Relaxed structures: Pm-3m NbIr3(100) on R-3m RbLaS2(10-14)

5 cells of NbIr3(100) on 2 of RbLaS2(10-14), with [02-1] along [1-210]; the film is strained by +4.5% and −1.2% in the plane and −1.1% along its normal. The learned potential PET-MAD placed the film on the substrate, for up to three pairs of terminations. DFT then relaxed up to 6 Å on each side of the interface, with the rest of the substrate held and the rest of the film rigid, and the same atoms of each slab alone.

The interface (45 Ir, 12 La, 15 Nb, 12 Rb and 24 S atoms), relaxed in r2SCAN+rVV10:
108
Lattice="8.5906 0 0 0 9.0807 0 0 0 40.96" pbc="T T F"
S 0.002 1.538 6.704
S 4.297 1.538 6.704
Rb 2.152 7.984 6.72
Rb 6.447 7.984 6.72
La 2.146 3.347 7.002
La 6.442 3.347 7.002
S 0.001 5.352 7.05
S 4.296 5.352 7.05
S 2.147 3.536 9.792
S 6.442 3.536 9.792
La 4.293 5.535 9.919
La 8.589 5.535 9.919
Rb 0.001 0.945 9.952
Rb 4.296 0.945 9.952
S 2.145 7.466 10.124
S 6.44 7.466 10.124
S 0 5.57 12.842
S 4.295 5.57 12.842
Rb 2.148 2.986 13.047
Rb 6.443 2.986 13.047
La 2.148 7.526 13.047
La 6.443 7.526 13.047
S 0 0.402 13.252
S 4.295 0.402 13.252
S 2.148 7.601 15.958
S 6.443 7.601 15.958
La 0 0.477 16.163
La 4.295 0.477 16.163
Rb 0 5.017 16.163
Rb 4.295 5.017 16.163
S 2.148 2.433 16.368
S 6.443 2.433 16.368
S 0.016 0.593 19.033
S 4.299 0.594 19.007
La 6.455 2.531 19.291
La 2.165 2.557 19.288
Rb 2.16 7.064 19.292
Rb 6.463 7.064 19.299
S 4.325 4.489 19.437
S 8.588 4.482 19.457
Rb 4.358 0.002 22.042
Rb 0.062 0.02 22.128
S 2.224 2.579 22.298
S 6.454 2.466 22.382
La 4.343 4.535 22.389
La 0.077 4.563 22.413
S 6.539 6.601 22.799
S 2.185 6.702 22.751
Ir 2.502 3.392 24.737
Ir 7.659 1.706 24.826
Ir 5.135 2.586 24.781
Ir 5.944 5.287 24.836
Ir 3.362 6.13 24.805
Ir 0.81 7.02 24.816
Ir 6.736 7.983 24.811
Ir 1.7 0.735 24.878
Ir 4.215 8.895 24.943
Ir 8.498 4.328 24.992
Nb 8.518 8.902 26.515
Nb 3.405 1.677 26.571
Nb 6.761 3.409 26.636
Ir 4.22 4.343 26.625
Nb 1.689 5.264 26.607
Nb 5.078 7.068 26.606
Ir 5.988 0.682 26.685
Ir 0.793 2.489 26.697
Ir 7.707 6.245 26.689
Ir 2.484 7.995 26.699
Ir 1.656 0.713 28.622
Ir 7.674 1.628 28.626
Ir 5.083 2.538 28.622
Ir 2.514 3.451 28.617
Ir 8.524 4.357 28.603
Ir 5.943 5.248 28.614
Ir 3.374 6.166 28.615
Ir 0.791 7.075 28.629
Ir 6.814 7.999 28.629
Ir 4.231 8.899 28.605
Ir 5.947 0.719 30.524
Nb 3.371 1.631 30.465
Ir 0.792 2.535 30.524
Nb 6.808 3.448 30.465
Ir 4.229 4.351 30.524
Nb 1.653 5.264 30.465
Ir 7.665 6.168 30.524
Nb 5.09 7.08 30.465
Ir 2.511 7.984 30.524
Nb 8.526 8.896 30.465
Ir 1.65 0.721 32.466
Ir 7.665 1.628 32.477
Ir 5.086 2.537 32.466
Ir 2.51 3.445 32.477
Ir 8.523 4.353 32.466
Ir 5.947 5.261 32.477
Ir 3.368 6.169 32.466
Ir 0.792 7.077 32.477
Ir 6.804 7.985 32.466
Ir 4.229 8.893 32.477
Ir 5.948 0.719 34.303
Nb 3.372 1.63 34.298
Ir 0.794 2.535 34.303
Nb 6.808 3.447 34.298
Ir 4.23 4.352 34.303
Nb 1.653 5.263 34.298
Ir 7.667 6.168 34.303
Nb 5.09 7.079 34.298
Ir 2.512 7.984 34.303
Nb 8.526 8.895 34.298

The strained slab of Pm-3m NbIr3(100) alone (45 Ir and 15 Nb atoms), relaxed in r2SCAN+rVV10:
60
Lattice="8.5906 0 0 0 9.0807 0 0 0 23.04" pbc="T T F"
Ir 1.683 0.792 6.808
Ir 7.697 1.7 6.804
Ir 5.12 2.608 6.808
Ir 2.542 3.517 6.804
Ir 8.556 4.425 6.808
Ir 5.979 5.333 6.804
Ir 3.401 6.241 6.808
Ir 0.824 7.149 6.804
Ir 6.838 8.057 6.808
Ir 4.26 8.965 6.804
Nb 3.401 1.701 8.506
Nb 6.838 3.517 8.506
Nb 1.683 5.333 8.506
Nb 5.12 7.149 8.506
Nb 8.556 8.966 8.506
Ir 5.979 0.792 8.625
Ir 0.824 2.608 8.625
Ir 4.26 4.425 8.625
Ir 7.697 6.241 8.625
Ir 2.542 8.057 8.625
Ir 1.683 0.792 10.552
Ir 7.697 1.7 10.556
Ir 5.12 2.608 10.552
Ir 2.542 3.516 10.556
Ir 8.556 4.424 10.552
Ir 5.978 5.333 10.556
Ir 3.401 6.24 10.552
Ir 0.824 7.149 10.556
Ir 6.838 8.057 10.552
Ir 4.26 8.965 10.556
Nb 3.403 1.703 12.403
Nb 6.839 3.519 12.403
Nb 1.684 5.335 12.403
Nb 5.121 7.151 12.403
Nb 8.557 8.967 12.403
Ir 5.978 0.79 12.461
Ir 0.824 2.606 12.461
Ir 4.26 4.422 12.461
Ir 7.696 6.239 12.461
Ir 2.542 8.055 12.461
Ir 1.681 0.792 14.404
Ir 7.696 1.7 14.414
Ir 5.117 2.608 14.404
Ir 2.542 3.516 14.414
Ir 8.554 4.424 14.404
Ir 5.978 5.332 14.414
Ir 3.399 6.24 14.404
Ir 0.824 7.148 14.414
Ir 6.836 8.056 14.404
Ir 4.26 8.964 14.414
Ir 5.979 0.79 16.241
Nb 3.403 1.702 16.235
Ir 0.825 2.607 16.241
Nb 6.839 3.518 16.235
Ir 4.261 4.423 16.241
Nb 1.685 5.334 16.235
Ir 7.698 6.239 16.241
Nb 5.121 7.15 16.235
Ir 2.543 8.055 16.241
Nb 8.557 8.966 16.235

The interface (45 Ir, 12 La, 15 Nb, 12 Rb and 24 S atoms), relaxed in r2SCAN+rVV10:
108
Lattice="8.5906 0 0 0 9.0807 0 0 0 40.96" pbc="T T F"
S 0.002 1.538 6.61
S 4.297 1.538 6.61
Rb 2.152 7.984 6.627
Rb 6.447 7.984 6.627
La 2.146 3.347 6.909
La 6.442 3.347 6.909
S 0.001 5.352 6.957
S 4.296 5.352 6.957
S 2.147 3.536 9.698
S 6.442 3.536 9.698
La 4.293 5.535 9.826
La 8.589 5.535 9.826
Rb 0.001 0.945 9.859
Rb 4.296 0.945 9.859
S 2.145 7.466 10.03
S 6.44 7.466 10.03
S 0 5.57 12.749
S 4.295 5.57 12.749
Rb 2.148 2.986 12.954
Rb 6.443 2.986 12.954
La 2.148 7.526 12.954
La 6.443 7.526 12.954
S 0 0.402 13.158
S 4.295 0.402 13.158
S 2.148 7.601 15.865
S 6.443 7.601 15.865
La 0 0.477 16.07
La 4.295 0.477 16.07
Rb 0 5.017 16.07
Rb 4.295 5.017 16.07
S 2.148 2.433 16.274
S 6.443 2.433 16.274
S 4.293 0.58 18.929
S 8.586 0.558 18.96
La 2.147 2.501 19.158
La 6.441 2.568 19.189
Rb 2.162 7.049 19.234
Rb 6.441 7.014 19.203
S 0.054 4.474 19.34
S 4.245 4.444 19.352
Rb 4.453 8.992 21.981
S 6.495 2.628 22.07
Rb 8.527 9.049 22.051
La 0.014 4.496 22.293
La 4.287 4.471 22.395
S 2.089 2.332 22.611
S 6.485 6.487 22.743
S 2.206 6.567 22.79
Ir 0.798 2.455 24.766
Nb 6.721 3.022 24.755
Ir 7.661 5.95 24.84
Nb 3.391 1.557 24.867
Nb 5.138 6.931 24.914
Ir 2.525 7.843 24.857
Ir 5.934 0.517 25.009
Nb 1.759 5.17 24.954
Nb 8.471 8.718 25.043
Ir 4.274 4.189 25.063
Ir 1.678 0.563 26.714
Ir 7.706 1.52 26.72
Ir 8.522 4.176 26.689
Ir 0.788 6.878 26.723
Ir 5.106 2.352 26.822
Ir 2.496 3.222 26.756
Ir 5.985 5.131 26.787
Ir 3.381 6.044 26.798
Ir 6.786 7.78 26.794
Ir 4.206 8.712 26.774
Ir 5.962 0.546 28.711
Nb 3.373 1.448 28.747
Ir 0.799 2.365 28.705
Nb 6.828 3.29 28.744
Ir 4.237 4.18 28.702
Nb 1.643 5.077 28.735
Ir 7.685 5.994 28.718
Nb 5.094 6.897 28.748
Ir 2.504 7.815 28.716
Nb 8.541 8.734 28.752
Ir 1.659 0.549 30.605
Ir 7.674 1.457 30.612
Ir 5.096 2.365 30.605
Ir 2.52 3.273 30.612
Ir 8.532 4.181 30.605
Ir 5.956 5.089 30.612
Ir 3.377 5.997 30.605
Ir 0.802 6.905 30.612
Ir 6.814 7.813 30.605
Ir 4.238 8.721 30.612
Ir 5.955 0.545 32.566
Nb 3.379 1.46 32.632
Ir 0.801 2.361 32.566
Nb 6.816 3.276 32.632
Ir 4.237 4.178 32.566
Nb 1.661 5.092 32.632
Ir 7.673 5.994 32.566
Nb 5.098 6.909 32.632
Ir 2.519 7.81 32.566
Nb 8.534 8.725 32.632
Ir 1.664 0.546 34.352
Ir 7.675 1.453 34.365
Ir 5.1 2.363 34.352
Ir 2.521 3.27 34.365
Ir 8.536 4.179 34.352
Ir 5.957 5.086 34.365
Ir 3.382 5.995 34.352
Ir 0.803 6.902 34.365
Ir 6.818 7.811 34.352
Ir 4.239 8.718 34.365

The strained slab of Pm-3m NbIr3(100) alone (45 Ir and 15 Nb atoms), relaxed in r2SCAN+rVV10:
60
Lattice="8.5906 0 0 0 9.0807 0 0 0 23.04" pbc="T T F"
Ir 5.956 0.559 6.833
Nb 3.378 1.466 6.784
Ir 0.801 2.375 6.833
Nb 6.814 3.283 6.784
Ir 4.237 4.191 6.833
Nb 1.66 5.099 6.784
Ir 7.674 6.007 6.833
Nb 5.096 6.915 6.784
Ir 2.519 7.823 6.833
Nb 8.532 8.731 6.784
Ir 1.66 0.558 8.636
Ir 7.673 1.466 8.647
Ir 5.096 2.375 8.636
Ir 2.519 3.283 8.647
Ir 8.532 4.191 8.636
Ir 5.955 5.099 8.647
Ir 3.378 6.007 8.636
Ir 0.801 6.915 8.647
Ir 6.814 7.823 8.636
Ir 4.237 8.731 8.647
Ir 5.955 0.558 10.59
Nb 3.378 1.467 10.621
Ir 0.801 2.375 10.59
Nb 6.814 3.283 10.621
Ir 4.237 4.191 10.59
Nb 1.66 5.099 10.621
Ir 7.673 6.007 10.59
Nb 5.096 6.915 10.621
Ir 2.519 7.823 10.59
Nb 8.532 8.732 10.621
Ir 1.659 0.559 12.482
Ir 7.674 1.467 12.489
Ir 5.095 2.375 12.482
Ir 2.519 3.283 12.489
Ir 8.531 4.191 12.482
Ir 5.956 5.099 12.489
Ir 3.377 6.007 12.482
Ir 0.801 6.915 12.489
Ir 6.813 7.823 12.482
Ir 4.238 8.731 12.489
Ir 5.955 0.555 14.443
Ir 0.8 2.371 14.443
Ir 4.237 4.188 14.443
Ir 7.673 6.004 14.443
Ir 2.519 7.82 14.443
Nb 3.379 1.47 14.509
Nb 6.815 3.286 14.509
Nb 1.661 5.102 14.509
Nb 5.097 6.918 14.509
Nb 8.533 8.735 14.509
Ir 1.663 0.556 16.229
Ir 7.675 1.463 16.242
Ir 5.1 2.373 16.229
Ir 2.521 3.28 16.242
Ir 8.536 4.189 16.229
Ir 5.957 5.096 16.242
Ir 3.381 6.005 16.229
Ir 0.803 6.912 16.242
Ir 6.818 7.821 16.229
Ir 4.239 8.728 16.242
